Relaxed structures from a DFT study of the Mo vacancy at the ⟨100⟩ edge dislocation in Mo (Im-3m)

They can include metastable forms and reference structures, such as a clean host or a free molecule. Learned potentials proposed many of the starting structures, and made any amorphous part.

The defect in the dipole's cell (Mo587), relaxed in PBEsol with the first 380 atoms held:
587
Lattice="33.1361 0 0 0.0801 30.9729 2.2131 0 0 8.8525" pbc="T T T"
Mo 2.434 0.115 2.214
Mo 15.677 0.063 2.215
Mo 5.752 0.269 2.214
Mo 12.323 0.321 2.215
Mo 9.05 0.395 2.215
Mo 17.471 2.063 2.214
Mo 3.99 2.324 2.214
Mo 14.122 2.3 2.215
Mo 7.349 2.524 2.214
Mo 10.694 2.629 2.215
Mo 15.973 4.303 2.215
Mo 5.458 4.538 2.214
Mo 12.685 4.525 2.216
Mo 8.857 4.796 2.215
Mo 11.289 6.626 2.218
Mo 14.548 6.554 2.215
Mo 6.757 6.777 2.215
Mo 13.34 8.846 2.216
Mo 7.712 9.121 2.216
Mo 10.466 9.086 2.216
Mo 14.979 11.032 2.215
Mo 12.019 11.245 2.215
Mo 6.087 11.284 2.215
Mo 9.059 11.44 2.216
Mo 16.539 13.212 2.215
Mo 13.554 13.409 2.215
Mo 4.524 13.46 2.214
Mo 7.526 13.598 2.215
Mo 10.556 13.59 2.215
Mo 18.055 15.391 2.215
Mo 2.993 15.645 2.214
Mo 15.066 15.583 2.214
Mo 6.005 15.781 2.215
Mo 9.036 15.83 2.215
Mo 12.066 15.757 2.214
Mo 19.566 17.566 2.213
Mo 1.456 17.835 2.215
Mo 16.581 17.763 2.214
Mo 13.58 17.935 2.214
Mo 4.477 17.969 2.215
Mo 10.555 18.044 2.214
Mo 7.514 18.054 2.215
Mo 24.062 19.534 2.213
Mo 21.101 19.73 2.213
Mo 27.034 19.691 2.214
Mo 18.141 19.942 2.214
Mo 30.007 19.87 2.215
Mo 33.016 20.023 2.215
Mo 15.141 20.119 2.214
Mo 2.918 20.157 2.215
Mo 12.102 20.246 2.214
Mo 5.977 20.26 2.215
Mo 9.043 20.297 2.214
Mo 22.655 21.888 2.212
Mo 25.409 21.853 2.213
Mo 28.334 22.049 2.214
Mo 19.781 22.128 2.212
Mo 31.36 22.201 2.214
Mo 1.3 22.333 2.214
Mo 16.776 22.287 2.213
Mo 4.4 22.446 2.214
Mo 13.705 22.431 2.213
Mo 7.506 22.517 2.214
Mo 10.61 22.515 2.213
Mo 26.363 24.197 2.214
Mo 21.832 24.349 2.211
Mo 18.573 24.421 2.213
Mo 29.548 24.352 2.214
Mo 32.73 24.48 2.214
Mo 2.761 24.602 2.214
Mo 15.397 24.58 2.213
Mo 5.925 24.702 2.214
Mo 9.081 24.747 2.214
Mo 12.236 24.702 2.214
Mo 24.264 26.178 2.214
Mo 20.435 26.449 2.213
Mo 27.663 26.436 2.214
Mo 30.955 26.588 2.214
Mo 1.064 26.721 2.214
Mo 17.148 26.671 2.214
Mo 4.29 26.847 2.214
Mo 13.915 26.841 2.214
Mo 7.504 26.938 2.214
Mo 10.705 26.945 2.214
Mo 22.427 28.345 2.214
Mo 25.771 28.451 2.214
Mo 29.13 28.65 2.214
Mo 18.998 28.674 2.214
Mo 32.45 28.802 2.214
Mo 2.599 28.945 2.214
Mo 15.65 28.911 2.214
Mo 5.874 29.08 2.214
Mo 12.366 29.101 2.214
Mo 9.124 29.161 2.214
Mo 20.797 30.653 2.214
Mo 17.444 30.911 2.214
Mo 4.091 0.192 4.427
Mo 13.983 0.196 4.428
Mo 7.407 0.346 4.428
Mo 10.68 0.395 4.428
Mo 15.801 2.174 4.428
Mo 5.661 2.414 4.427
Mo 12.339 2.514 4.428
Mo 9 2.595 4.428
Mo 14.342 4.405 4.428
Mo 7.144 4.661 4.428
Mo 10.455 4.899 4.429
Mo 16.128 6.475 4.428
Mo 12.932 6.615 4.43
Mo 5.148 6.69 4.428
Mo 8.415 6.878 4.427
Mo 14.824 8.769 4.429
Mo 11.86 8.926 4.429
Mo 6.259 9.002 4.428
Mo 9.098 9.301 4.43
Mo 16.474 10.94 4.428
Mo 13.495 11.123 4.428
Mo 4.602 11.191 4.428
Mo 7.555 11.398 4.428
Mo 10.557 11.389 4.429
Mo 15.046 13.31 4.428
Mo 6.022 13.54 4.428
Mo 12.062 13.508 4.428
Mo 9.043 13.622 4.428
Mo 16.56 15.487 4.427
Mo 4.498 15.715 4.428
Mo 13.567 15.676 4.427
Mo 7.518 15.821 4.428
Mo 10.553 15.811 4.428
Mo 21.059 17.467 4.427
Mo 18.075 17.664 4.427
Mo 33.089 17.759 4.428
Mo 2.965 17.906 4.428
Mo 15.084 17.856 4.427
Mo 5.994 18.022 4.428
Mo 12.071 18.002 4.427
Mo 9.035 18.062 4.428
Mo 22.563 19.585 4.426
Mo 25.565 19.577 4.427
Mo 28.519 19.783 4.427
Mo 19.626 19.851 4.427
Mo 31.508 19.949 4.428
Mo 16.647 20.034 4.427
Mo 1.396 20.094 4.428
Mo 4.446 20.214 4.428
Mo 13.624 20.189 4.427
Mo 7.51 20.289 4.427
Mo 10.575 20.283 4.427
Mo 24.022 21.673 4.425
Mo 21.261 22.048 4.425
Mo 26.861 21.973 4.427
Mo 29.839 22.131 4.427
Mo 18.297 22.206 4.426
Mo 32.895 22.269 4.428
Mo 2.85 22.392 4.428
Mo 15.249 22.365 4.427
Mo 5.954 22.488 4.427
Mo 9.06 22.527 4.427
Mo 12.161 22.481 4.427
Mo 24.705 24.096 4.428
Mo 27.972 24.284 4.427
Mo 20.189 24.36 4.425
Mo 31.15 24.417 4.427
Mo 1.182 24.542 4.427
Mo 16.993 24.499 4.427
Mo 13.82 24.648 4.426
Mo 4.346 24.657 4.427
Mo 7.506 24.734 4.427
Mo 10.661 24.736 4.427
Mo 22.665 26.076 4.426
Mo 25.977 26.314 4.427
Mo 29.329 26.518 4.427
Mo 18.779 26.569 4.427
Mo 32.583 26.655 4.427
Mo 2.68 26.786 4.427
Mo 15.537 26.76 4.427
Mo 5.898 26.898 4.427
Mo 12.31 26.905 4.427
Mo 9.107 26.956 4.427
Mo 24.12 28.38 4.427
Mo 20.781 28.46 4.426
Mo 27.459 28.56 4.428
Mo 30.798 28.727 4.428
Mo 17.319 28.801 4.427
Mo 0.96 28.874 4.427
Mo 4.24 29.016 4.427
Mo 14.005 29.014 4.428
Mo 7.503 29.132 4.427
Mo 10.745 29.151 4.428
Mo 19.138 30.778 4.427
Mo 2.434 0.115 6.641
Mo 15.677 0.063 6.641
Mo 5.753 0.269 6.64
Mo 12.323 0.321 6.641
Mo 9.05 0.395 6.641
Mo 17.471 2.063 6.641
Mo 3.99 2.324 6.64
Mo 14.122 2.3 6.641
Mo 7.349 2.524 6.641
Mo 10.694 2.629 6.641
Mo 15.973 4.303 6.641
Mo 5.458 4.538 6.64
Mo 12.685 4.525 6.642
Mo 8.857 4.797 6.641
Mo 11.289 6.626 6.643
Mo 14.548 6.554 6.642
Mo 6.757 6.777 6.641
Mo 13.34 8.846 6.643
Mo 7.712 9.121 6.642
Mo 10.466 9.086 6.643
Mo 14.979 11.032 6.641
Mo 12.019 11.245 6.641
Mo 6.087 11.284 6.641
Mo 9.059 11.44 6.642
Mo 16.539 13.212 6.641
Mo 13.554 13.409 6.641
Mo 4.524 13.46 6.64
Mo 7.526 13.598 6.641
Mo 10.556 13.59 6.641
Mo 18.055 15.391 6.641
Mo 2.993 15.645 6.641
Mo 15.066 15.583 6.64
Mo 6.005 15.781 6.641
Mo 9.036 15.83 6.641
Mo 12.066 15.757 6.641
Mo 19.566 17.566 6.64
Mo 1.456 17.835 6.641
Mo 16.581 17.763 6.64
Mo 13.58 17.935 6.64
Mo 4.477 17.969 6.641
Mo 10.555 18.044 6.64
Mo 7.514 18.054 6.641
Mo 24.062 19.534 6.639
Mo 21.101 19.73 6.64
Mo 27.034 19.691 6.64
Mo 18.141 19.942 6.64
Mo 30.007 19.87 6.641
Mo 33.016 20.023 6.641
Mo 15.141 20.119 6.64
Mo 2.918 20.157 6.641
Mo 12.102 20.246 6.64
Mo 5.977 20.26 6.641
Mo 9.043 20.297 6.64
Mo 22.655 21.888 6.638
Mo 25.409 21.853 6.639
Mo 28.334 22.049 6.641
Mo 19.781 22.128 6.638
Mo 31.36 22.201 6.641
Mo 1.3 22.333 6.641
Mo 16.776 22.287 6.639
Mo 4.4 22.446 6.641
Mo 13.705 22.431 6.64
Mo 7.506 22.517 6.64
Mo 10.61 22.515 6.64
Mo 26.363 24.197 6.64
Mo 21.832 24.348 6.638
Mo 18.573 24.421 6.639
Mo 29.548 24.352 6.64
Mo 32.73 24.48 6.64
Mo 2.761 24.602 6.641
Mo 15.397 24.58 6.64
Mo 5.925 24.702 6.64
Mo 9.081 24.747 6.64
Mo 12.236 24.702 6.64
Mo 24.264 26.178 6.64
Mo 20.435 26.449 6.639
Mo 27.662 26.436 6.641
Mo 30.955 26.588 6.64
Mo 1.064 26.721 6.64
Mo 17.148 26.671 6.64
Mo 4.29 26.847 6.64
Mo 13.915 26.841 6.64
Mo 7.504 26.938 6.64
Mo 10.705 26.945 6.64
Mo 22.427 28.345 6.64
Mo 25.771 28.451 6.64
Mo 29.13 28.65 6.641
Mo 18.998 28.674 6.64
Mo 32.45 28.802 6.641
Mo 2.599 28.945 6.64
Mo 15.65 28.911 6.64
Mo 5.874 29.08 6.64
Mo 12.366 29.101 6.641
Mo 9.124 29.161 6.64
Mo 20.797 30.653 6.64
Mo 17.444 30.911 6.64
Mo 4.091 0.192 8.854
Mo 13.983 0.196 8.854
Mo 7.407 0.346 8.854
Mo 10.68 0.395 8.855
Mo 15.801 2.174 8.855
Mo 5.661 2.414 8.854
Mo 12.339 2.514 8.855
Mo 9 2.595 8.855
Mo 14.341 4.405 8.855
Mo 7.144 4.661 8.855
Mo 10.456 4.897 8.856
Mo 16.128 6.475 8.855
Mo 12.932 6.615 8.857
Mo 5.148 6.69 8.855
Mo 8.415 6.878 8.854
Mo 14.824 8.769 8.856
Mo 11.86 8.926 8.856
Mo 6.259 9.002 8.855
Mo 9.098 9.301 8.856
Mo 16.474 10.94 8.855
Mo 13.495 11.123 8.855
Mo 4.602 11.192 8.854
Mo 7.555 11.398 8.854
Mo 10.557 11.389 8.855
Mo 15.046 13.31 8.855
Mo 6.022 13.54 8.855
Mo 12.062 13.508 8.855
Mo 9.043 13.622 8.855
Mo 16.56 15.487 8.854
Mo 4.498 15.715 8.855
Mo 13.567 15.676 8.854
Mo 7.518 15.821 8.855
Mo 10.553 15.811 8.854
Mo 21.059 17.467 8.853
Mo 18.075 17.664 8.854
Mo 33.089 17.759 8.855
Mo 2.965 17.906 8.854
Mo 15.084 17.856 8.854
Mo 5.994 18.022 8.855
Mo 12.071 18.002 8.854
Mo 9.035 18.062 8.854
Mo 22.563 19.585 8.853
Mo 25.565 19.577 8.854
Mo 28.519 19.783 8.854
Mo 19.626 19.851 8.853
Mo 31.508 19.949 8.854
Mo 16.647 20.034 8.854
Mo 1.396 20.094 8.855
Mo 4.446 20.214 8.854
Mo 13.624 20.189 8.854
Mo 7.51 20.289 8.854
Mo 10.575 20.283 8.854
Mo 24.022 21.673 8.852
Mo 21.261 22.048 8.852
Mo 26.862 21.973 8.853
Mo 29.839 22.131 8.854
Mo 18.297 22.206 8.853
Mo 32.895 22.269 8.854
Mo 2.85 22.392 8.854
Mo 15.249 22.365 8.853
Mo 5.954 22.488 8.854
Mo 9.06 22.527 8.854
Mo 12.161 22.481 8.854
Mo 24.705 24.096 8.854
Mo 27.972 24.284 8.854
Mo 20.189 24.36 8.852
Mo 31.15 24.417 8.854
Mo 1.182 24.542 8.854
Mo 16.992 24.499 8.854
Mo 13.82 24.648 8.853
Mo 4.346 24.657 8.854
Mo 7.506 24.734 8.854
Mo 10.661 24.736 8.853
Mo 22.666 26.076 8.853
Mo 25.977 26.314 8.854
Mo 29.329 26.518 8.854
Mo 18.779 26.569 8.853
Mo 32.583 26.655 8.854
Mo 2.68 26.786 8.854
Mo 15.537 26.76 8.854
Mo 5.898 26.898 8.854
Mo 12.31 26.905 8.854
Mo 9.107 26.956 8.854
Mo 24.121 28.38 8.854
Mo 20.781 28.46 8.853
Mo 27.459 28.56 8.855
Mo 30.798 28.727 8.854
Mo 17.319 28.801 8.854
Mo 0.96 28.874 8.854
Mo 4.24 29.016 8.854
Mo 14.005 29.014 8.854
Mo 7.503 29.132 8.854
Mo 10.745 29.151 8.854
Mo 19.138 30.778 8.854
Mo 23.999 1.822 2.219
Mo 20.757 1.874 2.215
Mo 27.246 1.9 2.215
Mo 30.519 2.037 2.219
Mo 0.667 2.174 2.214
Mo 22.423 4.036 2.215
Mo 25.619 4.041 2.212
Mo 19.21 4.134 2.216
Mo 28.826 4.135 2.212
Mo 32.047 4.261 2.215
Mo 2.161 4.388 2.215
Mo 24.049 6.238 2.215
Mo 20.89 6.275 2.216
Mo 27.195 6.299 2.237
Mo 17.727 6.395 2.215
Mo 30.347 6.385 2.215
Mo 0.383 6.496 2.215
Mo 3.569 6.623 2.214
Mo 19.42 8.543 2.216
Mo 22.516 8.459 2.22
Mo 25.632 8.458 2.225
Mo 28.703 8.53 2.226
Mo 31.814 8.642 2.218
Mo 16.345 8.687 2.216
Mo 1.756 8.773 2.214
Mo 4.786 8.926 2.214
Mo 21.025 10.726 2.216
Mo 24.09 10.665 2.216
Mo 27.144 10.694 2.233
Mo 30.193 10.807 2.215
Mo 0.098 10.949 2.215
Mo 17.983 10.855 2.215
Mo 3.111 11.104 2.214
Mo 22.572 12.922 2.215
Mo 25.611 12.915 2.212
Mo 19.544 13.038 2.215
Mo 28.641 13.002 2.211
Mo 31.659 13.133 2.214
Mo 1.529 13.294 2.215
Mo 24.085 15.136 2.218
Mo 21.056 15.216 2.214
Mo 27.115 15.19 2.213
Mo 30.127 15.323 2.218
Mo 33.127 15.485 2.215
Mo 22.565 17.383 2.213
Mo 25.594 17.373 2.215
Mo 28.596 17.512 2.216
Mo 31.588 17.679 2.214
Mo 24.072 30.585 2.214
Mo 27.368 30.708 2.214
Mo 30.685 30.863 2.214
Mo 0.774 0.04 4.427
Mo 22.376 1.825 4.427
Mo 25.62 1.851 4.428
Mo 19.115 1.961 4.427
Mo 28.877 1.968 4.428
Mo 32.159 2.103 4.428
Mo 2.321 2.248 4.427
Mo 24.028 4.038 4.428
Mo 20.82 4.07 4.428
Mo 27.221 4.092 4.428
Mo 17.587 4.215 4.428
Mo 30.42 4.212 4.428
Mo 0.526 4.321 4.428
Mo 3.786 4.457 4.427
Mo 22.463 6.242 4.429
Mo 19.305 6.328 4.429
Mo 25.626 6.258 4.428
Mo 28.757 6.341 4.426
Mo 31.932 6.438 4.428
Mo 1.965 6.558 4.427
Mo 24.104 8.449 4.428
Mo 20.977 8.494 4.429
Mo 17.878 8.609 4.428
Mo 30.228 8.585 4.427
Mo 0.209 8.706 4.427
Mo 3.275 8.844 4.428
Mo 22.553 10.688 4.428
Mo 25.63 10.661 4.428
Mo 28.661 10.744 4.427
Mo 19.501 10.784 4.428
Mo 31.719 10.879 4.427
Mo 1.609 11.023 4.427
Mo 24.099 12.888 4.427
Mo 27.128 12.942 4.427
Mo 21.059 12.97 4.428
Mo 30.145 13.048 4.427
Mo 18.04 13.116 4.428
Mo 33.16 13.213 4.427
Mo 3.025 13.376 4.427
Mo 25.604 15.144 4.427
Mo 22.569 15.162 4.427
Mo 19.554 15.298 4.428
Mo 28.621 15.251 4.427
Mo 31.627 15.406 4.428
Mo 1.492 15.567 4.427
Mo 24.077 17.35 4.427
Mo 27.098 17.431 4.427
Mo 30.092 17.594 4.428
Mo 22.441 30.579 4.427
Mo 25.714 30.631 4.428
Mo 29.029 30.785 4.428
Mo 32.342 30.937 4.427
Mo 23.998 1.821 6.636
Mo 20.757 1.874 6.641
Mo 27.247 1.9 6.64
Mo 30.519 2.037 6.636
Mo 0.667 2.174 6.64
Mo 22.423 4.036 6.641
Mo 25.619 4.041 6.643
Mo 19.21 4.134 6.64
Mo 28.826 4.134 6.643
Mo 32.047 4.261 6.64
Mo 2.161 4.388 6.64
Mo 24.049 6.239 6.641
Mo 20.89 6.275 6.64
Mo 27.194 6.299 6.617
Mo 17.727 6.395 6.642
Mo 30.346 6.386 6.639
Mo 0.383 6.496 6.64
Mo 3.569 6.623 6.641
Mo 19.42 8.543 6.642
Mo 22.517 8.459 6.637
Mo 25.632 8.458 6.629
Mo 28.702 8.529 6.629
Mo 31.813 8.642 6.635
Mo 16.345 8.687 6.642
Mo 1.756 8.773 6.64
Mo 4.786 8.925 6.641
Mo 21.025 10.726 6.64
Mo 24.089 10.665 6.639
Mo 27.145 10.694 6.621
Mo 30.193 10.807 6.639
Mo 0.098 10.949 6.639
Mo 17.983 10.855 6.642
Mo 3.111 11.104 6.64
Mo 22.572 12.922 6.64
Mo 25.611 12.915 6.643
Mo 19.544 13.038 6.641
Mo 28.641 13.002 6.643
Mo 31.659 13.133 6.64
Mo 1.529 13.294 6.64
Mo 24.085 15.137 6.636
Mo 21.057 15.216 6.64
Mo 27.115 15.19 6.64
Mo 30.127 15.323 6.637
Mo 33.127 15.485 6.641
Mo 22.565 17.383 6.64
Mo 25.594 17.373 6.639
Mo 28.596 17.512 6.64
Mo 31.589 17.679 6.641
Mo 24.071 30.582 6.64
Mo 27.369 30.708 6.641
Mo 30.686 30.861 6.641
Mo 0.777 0.039 8.854
Mo 22.377 1.826 8.854
Mo 25.618 1.846 8.854
Mo 19.117 1.962 8.854
Mo 28.88 1.964 8.854
Mo 32.158 2.104 8.854
Mo 2.32 2.248 8.854
Mo 24.016 4.023 8.854
Mo 20.815 4.072 8.854
Mo 27.222 4.092 8.854
Mo 17.586 4.215 8.854
Mo 30.436 4.194 8.854
Mo 0.532 4.322 8.854
Mo 3.788 4.457 8.854
Mo 22.471 6.243 8.855
Mo 25.622 6.24 8.854
Mo 19.306 6.327 8.855
Mo 28.767 6.317 8.854
Mo 31.925 6.437 8.854
Mo 1.964 6.559 8.853
Mo 24.086 8.447 8.854
Mo 20.977 8.493 8.854
Mo 27.167 8.488 8.854
Mo 17.878 8.61 8.855
Mo 30.245 8.583 8.853
Mo 0.209 8.705 8.854
Mo 3.275 8.844 8.854
Mo 22.558 10.686 8.854
Mo 25.618 10.688 8.854
Mo 19.502 10.785 8.855
Mo 28.668 10.765 8.854
Mo 31.714 10.875 8.853
Mo 1.608 11.024 8.853
Mo 24.088 12.907 8.854
Mo 27.127 12.943 8.853
Mo 21.054 12.969 8.854
Mo 18.038 13.117 8.854
Mo 30.155 13.064 8.854
Mo 33.164 13.212 8.853
Mo 3.026 13.377 8.853
Mo 25.603 15.149 8.853
Mo 22.569 15.161 8.854
Mo 19.555 15.298 8.854
Mo 28.622 15.257 8.854
Mo 31.627 15.405 8.854
Mo 1.491 15.566 8.854
Mo 24.078 17.348 8.853
Mo 27.098 17.432 8.853
Mo 30.092 17.592 8.854
Mo 22.441 30.579 8.854
Mo 25.714 30.631 8.853
Mo 29.029 30.785 8.853
Mo 32.341 30.937 8.855

The defect in the perfect supercell (Mo251), relaxed in PBEsol with the first 44 atoms held:
251
Lattice="21.9088 0 0 10.9544 19.9182 0 0 0 8.8525" pbc="T T T"
Mo 12.519 0 0
Mo 12.519 4.426 0
Mo 12.519 8.853 0
Mo 7.825 11.066 0
Mo 10.954 11.066 0
Mo 14.084 11.066 0
Mo 21.909 13.279 0
Mo 25.039 13.279 0
Mo 23.474 15.492 0
Mo 12.519 2.213 2.213
Mo 12.519 6.639 2.213
Mo 10.954 8.853 2.213
Mo 14.084 8.853 2.213
Mo 9.39 11.066 2.213
Mo 12.519 11.066 2.213
Mo 15.649 11.066 2.213
Mo 20.344 13.279 2.213
Mo 23.474 13.279 2.213
Mo 26.604 13.279 2.213
Mo 21.909 15.492 2.213
Mo 25.039 15.492 2.213
Mo 23.474 17.705 2.213
Mo 12.519 0 4.426
Mo 12.519 4.426 4.426
Mo 12.519 8.853 4.426
Mo 7.825 11.066 4.426
Mo 10.954 11.066 4.426
Mo 14.084 11.066 4.426
Mo 21.909 13.279 4.426
Mo 25.039 13.279 4.426
Mo 23.474 15.492 4.426
Mo 12.519 2.213 6.639
Mo 12.519 6.639 6.639
Mo 10.954 8.853 6.639
Mo 14.084 8.853 6.639
Mo 9.39 11.066 6.639
Mo 12.519 11.066 6.639
Mo 15.649 11.066 6.639
Mo 20.344 13.279 6.639
Mo 23.474 13.279 6.639
Mo 26.604 13.279 6.639
Mo 21.909 15.492 6.639
Mo 25.039 15.492 6.639
Mo 23.474 17.705 6.639
Mo 0.012 0.021 -0.001
Mo 3.117 0.02 0.003
Mo 6.255 0.005 0.002
Mo 9.385 0.002 0.001
Mo 4.659 2.213 0
Mo 7.813 2.214 0.002
Mo 10.951 2.213 0.001
Mo 20.378 2.213 0
Mo 3.117 4.405 0.001
Mo 6.256 4.423 0.002
Mo 9.385 4.426 0.001
Mo 4.68 6.617 0.002
Mo 7.815 6.639 0.002
Mo 10.952 6.639 0
Mo 14.087 6.639 0
Mo 25.036 8.844 0
Mo 6.258 8.852 0.001
Mo 9.39 8.853 0
Mo 15.649 8.852 -0.001
Mo 17.215 11.064 0
Mo 23.474 11.062 0
Mo 26.604 11.064 0
Mo 9.39 13.282 0
Mo 12.52 13.283 0
Mo 15.649 13.281 0.001
Mo 18.778 13.281 0
Mo 28.17 13.282 0
Mo 10.957 15.501 0
Mo 14.083 15.502 0.001
Mo 17.213 15.494 0.001
Mo 20.344 15.493 0
Mo 26.603 15.492 0
Mo 29.735 15.494 -0.001
Mo 12.519 17.72 0.002
Mo 15.635 17.729 0.002
Mo 18.77 17.707 0.002
Mo 21.906 17.706 0
Mo 25.041 17.706 0
Mo 1.564 0.026 2.191
Mo 4.685 0.012 2.215
Mo 7.819 0.003 2.214
Mo 10.952 0.001 2.214
Mo 14.086 0.001 2.212
Mo 17.219 0.001 2.21
Mo 20.353 0.01 2.212
Mo 3.112 2.213 2.203
Mo 6.255 2.215 2.211
Mo 9.386 2.214 2.214
Mo 15.652 2.213 2.213
Mo 18.782 2.212 2.207
Mo 21.923 2.211 2.199
Mo 4.684 4.415 2.214
Mo 7.819 4.425 2.214
Mo 10.952 4.426 2.214
Mo 14.085 4.426 2.212
Mo 17.219 4.424 2.21
Mo 20.353 4.414 2.211
Mo 23.472 4.399 2.188
Mo 6.253 6.633 2.214
Mo 9.386 6.639 2.213
Mo 15.652 6.638 2.211
Mo 18.785 6.632 2.211
Mo 21.912 6.633 2.214
Mo 25.035 6.635 2.216
Mo 20.345 8.844 2.206
Mo 23.473 8.847 2.212
Mo 26.602 8.845 2.208
Mo 7.822 8.852 2.213
Mo 17.216 8.85 2.213
Mo 6.26 11.068 2.214
Mo 18.78 11.066 2.213
Mo 21.909 11.063 2.212
Mo 25.039 11.063 2.212
Mo 7.825 13.278 2.213
Mo 10.955 13.282 2.213
Mo 14.085 13.282 2.213
Mo 17.214 13.279 2.215
Mo 9.39 15.5 2.208
Mo 12.52 15.498 2.214
Mo 15.649 15.501 2.209
Mo 18.777 15.494 2.214
Mo 28.171 15.494 2.212
Mo 10.956 17.71 2.216
Mo 14.08 17.711 2.219
Mo 17.207 17.713 2.214
Mo 20.341 17.707 2.214
Mo 26.606 17.706 2.211
Mo 29.739 17.712 2.212
Mo 3.122 0 4.43
Mo 6.247 0.006 4.429
Mo 9.384 0.002 4.428
Mo 15.653 0.001 4.425
Mo 18.79 0.004 4.424
Mo 1.564 2.213 4.426
Mo 4.668 2.215 4.429
Mo 7.809 2.214 4.429
Mo 10.95 2.213 4.426
Mo 14.087 2.213 4.426
Mo 17.229 2.213 4.424
Mo 20.369 2.211 4.425
Mo 3.122 4.428 4.427
Mo 6.248 4.423 4.428
Mo 9.385 4.426 4.428
Mo 15.653 4.424 4.425
Mo 18.79 4.42 4.424
Mo 21.915 4.426 4.423
Mo 4.692 6.635 4.427
Mo 7.82 6.638 4.428
Mo 10.952 6.639 4.427
Mo 14.085 6.639 4.425
Mo 17.218 6.636 4.425
Mo 20.347 6.634 4.424
Mo 23.474 6.626 4.425
Mo 18.781 8.849 4.425
Mo 21.909 8.848 4.424
Mo 25.038 8.849 4.426
Mo 6.258 8.852 4.427
Mo 9.388 8.852 4.426
Mo 15.65 8.851 4.426
Mo 17.215 11.064 4.426
Mo 20.344 11.062 4.426
Mo 23.473 11.063 4.426
Mo 26.603 11.062 4.426
Mo 9.39 13.284 4.426
Mo 12.52 13.281 4.427
Mo 15.649 13.283 4.427
Mo 18.779 13.281 4.426
Mo 28.169 13.281 4.426
Mo 10.955 15.496 4.427
Mo 14.084 15.496 4.428
Mo 17.212 15.496 4.428
Mo 20.342 15.494 4.426
Mo 26.605 15.493 4.426
Mo 29.735 15.494 4.426
Mo 12.519 17.718 4.429
Mo 15.646 17.711 4.428
Mo 18.775 17.709 4.427
Mo 21.908 17.706 4.427
Mo 25.04 17.706 4.425
Mo 28.172 17.708 4.425
Mo 31.3 17.71 4.426
Mo 10.961 19.916 4.426
Mo 4.684 0.012 6.642
Mo 7.819 0.003 6.643
Mo 10.953 0.001 6.64
Mo 14.086 0 6.638
Mo 17.219 0.001 6.639
Mo 20.353 0.011 6.639
Mo 6.256 2.214 6.646
Mo 9.386 2.214 6.64
Mo 15.652 2.212 6.638
Mo 18.782 2.212 6.642
Mo 4.684 4.416 6.641
Mo 7.819 4.425 6.642
Mo 10.952 4.426 6.64
Mo 14.086 4.426 6.638
Mo 17.218 4.423 6.638
Mo 20.353 4.414 6.638
Mo 6.254 6.633 6.641
Mo 9.386 6.639 6.641
Mo 15.652 6.638 6.639
Mo 18.786 6.631 6.638
Mo 21.913 6.633 6.634
Mo 25.036 6.635 6.637
Mo 20.344 8.843 6.644
Mo 23.473 8.847 6.638
Mo 26.602 8.845 6.644
Mo 7.822 8.852 6.64
Mo 17.216 8.851 6.638
Mo 6.26 11.068 6.639
Mo 18.779 11.066 6.638
Mo 21.909 11.062 6.639
Mo 25.039 11.063 6.64
Mo 7.825 13.278 6.638
Mo 10.955 13.282 6.641
Mo 14.085 13.281 6.641
Mo 17.214 13.279 6.639
Mo 9.391 15.501 6.644
Mo 12.52 15.497 6.641
Mo 15.648 15.501 6.646
Mo 18.777 15.495 6.64
Mo 28.17 15.493 6.639
Mo 10.957 17.709 6.637
Mo 14.081 17.711 6.639
Mo 17.207 17.713 6.642
Mo 20.341 17.707 6.641
Mo 26.606 17.706 6.639
Mo 29.739 17.712 6.638
Mo 1.565 0.027 6.666
Mo 3.115 2.215 6.654
Mo 21.925 2.212 6.65
Mo 23.473 4.4 6.662
Mo 15.653 0.001 8.851
Mo 18.782 0.004 8.851
Mo 14.087 2.213 8.851
Mo 17.224 2.213 8.851
Mo 15.652 4.425 8.851
Mo 18.783 4.421 8.85
Mo 21.92 4.406 8.851
Mo 17.222 6.638 8.851
Mo 20.358 6.616 8.851
Mo 23.473 6.624 8.851
Mo 21.91 8.843 8.851
Mo 18.78 8.851 8.851
Mo 20.344 11.063 8.852
Mo 28.177 17.706 8.851
Mo 31.312 17.728 8.852
